Relaxed structures: P63/mmc Ru(0001) on I4/mmm Ca4Bi2O(001)

10 cells of Ru(0001) on 3 of Ca4Bi2O(001), with [1-100] along [010]; the film is strained by +5.0% and +1.0% in the plane and −1.3% along its normal. The learned potential PET-MAD placed the film on the substrate, for up to three pairs of terminations. DFT then relaxed up to 6 Å on each side of the interface, with the rest of the substrate held and the rest of the film rigid, and the same atoms of each slab alone.

The interface (Bi18Ca36O9Ru60), relaxed in r2SCAN+rVV10:
123
Lattice="4.7218 0 0 0 14.1655 0 0 0 48" pbc="T T F"
Ca 4.719 0 6.828
Ca 4.719 4.722 6.828
Ca 4.719 9.444 6.828
Bi 2.355 2.361 6.971
Bi 2.355 7.083 6.971
Bi 2.355 11.805 6.971
O 4.721 4.72 9.289
O 4.721 9.442 9.289
O 4.721 14.164 9.289
Ca 2.358 -0.001 9.353
Ca 0 2.36 9.354
Ca 2.358 4.721 9.353
Ca 0 7.082 9.354
Ca 2.358 9.443 9.353
Ca 0 11.803 9.354
Bi 2.361 2.361 11.672
Bi 2.361 7.083 11.672
Bi 2.361 11.805 11.672
Ca 0 0 12.044
Ca 0 4.722 12.044
Ca 0 9.444 12.044
Ca 2.361 2.361 14.901
Ca 2.361 7.083 14.901
Ca 2.361 11.805 14.901
Bi 0 0 15.273
Bi 0 4.722 15.273
Bi 0 9.444 15.273
Ca 2.361 0 17.589
Ca 0 2.361 17.589
O 2.361 2.361 17.589
Ca 2.361 4.722 17.589
Ca 0 7.083 17.589
O 2.361 7.083 17.589
Ca 2.361 9.444 17.589
Ca 0 11.805 17.589
O 2.361 11.805 17.589
Bi 0 0 19.905
Bi 0 4.722 19.905
Bi 0 9.444 19.905
Ca 2.361 2.361 20.277
Ca 2.361 7.083 20.277
Ca 2.361 11.805 20.277
Ca 0 0 23.135
Ca 0 4.722 23.135
Ca 0 9.444 23.135
Bi 2.361 2.361 23.506
Bi 2.361 7.083 23.506
Bi 2.361 11.805 23.506
O 4.71 4.722 25.672
O 0.01 9.448 25.699
O 0.01 14.161 25.698
Ca 2.37 0.001 25.769
Ca 0.002 2.366 25.772
Ca 2.351 4.722 25.769
Ca 0.002 7.077 25.772
Ca 2.37 9.442 25.769
Ca 0.004 11.804 25.777
Bi 2.391 2.36 28.179
Bi 2.391 7.083 28.179
Bi 2.309 11.804 28.217
Ca 0.015 0.017 28.359
Ca 4.705 4.721 28.374
Ca 0.015 9.426 28.358
Ru 1.221 1.891 30.825
Ru 3.525 3.267 30.816
Ru 3.525 6.172 30.817
Ru 1.221 7.548 30.825
Ru 1.278 10.425 30.838
Ru 3.58 11.802 30.805
Ru 1.278 13.179 30.838
Ru 3.535 0.509 30.864
Ru 1.283 4.719 30.881
Ru 3.535 8.93 30.864
Ru 4.344 4.72 32.822
Ru 4.35 10.376 32.822
Ru 4.35 13.229 32.822
Ru 1.973 0.466 32.874
Ru 4.343 1.886 32.85
Ru 1.976 3.296 32.876
Ru 1.976 6.143 32.876
Ru 4.343 7.553 32.85
Ru 1.973 8.973 32.874
Ru 2.001 11.802 32.871
Ru 3.574 3.307 34.95
Ru 1.202 4.719 34.945
Ru 3.574 6.131 34.95
Ru 1.202 10.392 34.943
Ru 3.581 11.802 34.949
Ru 1.202 13.212 34.943
Ru 3.575 0.466 34.953
Ru 1.202 1.886 34.952
Ru 1.202 7.553 34.952
Ru 3.575 8.973 34.953
Ru 1.976 0.47 37.058
Ru 4.337 1.886 37.058
Ru 1.976 3.303 37.058
Ru 4.337 4.719 37.058
Ru 1.976 6.136 37.058
Ru 4.337 7.552 37.058
Ru 1.976 8.969 37.058
Ru 4.337 10.386 37.058
Ru 1.976 11.802 37.058
Ru 4.337 13.219 37.058
Ru 3.565 0.47 39.179
Ru 1.204 1.887 39.179
Ru 3.565 3.304 39.179
Ru 1.204 4.72 39.179
Ru 3.565 6.137 39.179
Ru 1.204 7.553 39.179
Ru 3.565 8.97 39.179
Ru 1.204 10.386 39.179
Ru 3.565 11.803 39.179
Ru 1.204 13.219 39.179
Ru 1.969 0.471 41.198
Ru 4.33 1.888 41.198
Ru 1.969 3.304 41.198
Ru 4.33 4.721 41.198
Ru 1.969 6.137 41.198
Ru 4.33 7.554 41.198
Ru 1.969 8.97 41.198
Ru 4.33 10.387 41.198
Ru 1.969 11.803 41.198
Ru 4.33 13.22 41.198

The strained slab of P63/mmc Ru(0001) alone (Ru60), relaxed in r2SCAN+rVV10:
60
Lattice="4.7218 0 0 0 14.1655 0 0 0 24" pbc="T T F"
Ru 3.572 0.47 6.837
Ru 1.211 1.887 6.837
Ru 3.572 3.303 6.837
Ru 1.211 4.72 6.837
Ru 3.572 6.136 6.837
Ru 1.211 7.553 6.837
Ru 3.572 8.969 6.837
Ru 1.211 10.386 6.837
Ru 3.572 11.802 6.837
Ru 1.211 13.219 6.837
Ru 1.98 0.47 8.837
Ru 4.341 1.887 8.837
Ru 1.98 3.303 8.837
Ru 4.341 4.72 8.837
Ru 1.98 6.136 8.837
Ru 4.341 7.553 8.837
Ru 1.98 8.969 8.837
Ru 4.341 10.386 8.837
Ru 1.98 11.802 8.837
Ru 4.341 13.219 8.837
Ru 3.566 0.47 10.934
Ru 1.205 1.887 10.934
Ru 3.566 3.303 10.934
Ru 1.205 4.72 10.934
Ru 3.566 6.136 10.934
Ru 1.205 7.553 10.934
Ru 3.566 8.969 10.934
Ru 1.205 10.386 10.934
Ru 3.566 11.802 10.934
Ru 1.205 13.219 10.934
Ru 1.982 0.47 13.041
Ru 4.343 1.887 13.041
Ru 1.982 3.303 13.041
Ru 4.343 4.72 13.041
Ru 1.982 6.136 13.041
Ru 4.343 7.553 13.041
Ru 1.982 8.969 13.041
Ru 4.343 10.386 13.041
Ru 1.982 11.802 13.041
Ru 4.343 13.219 13.041
Ru 3.57 0.471 15.163
Ru 1.209 1.887 15.163
Ru 3.57 3.304 15.163
Ru 1.209 4.72 15.163
Ru 3.57 6.137 15.163
Ru 1.209 7.553 15.163
Ru 3.57 8.97 15.163
Ru 1.209 10.387 15.163
Ru 3.57 11.803 15.163
Ru 1.209 13.22 15.163
Ru 1.974 0.471 17.181
Ru 4.335 1.888 17.181
Ru 1.974 3.304 17.181
Ru 4.335 4.721 17.181
Ru 1.974 6.138 17.181
Ru 4.335 7.554 17.181
Ru 1.974 8.971 17.181
Ru 4.335 10.387 17.181
Ru 1.974 11.804 17.181
Ru 4.335 13.22 17.181
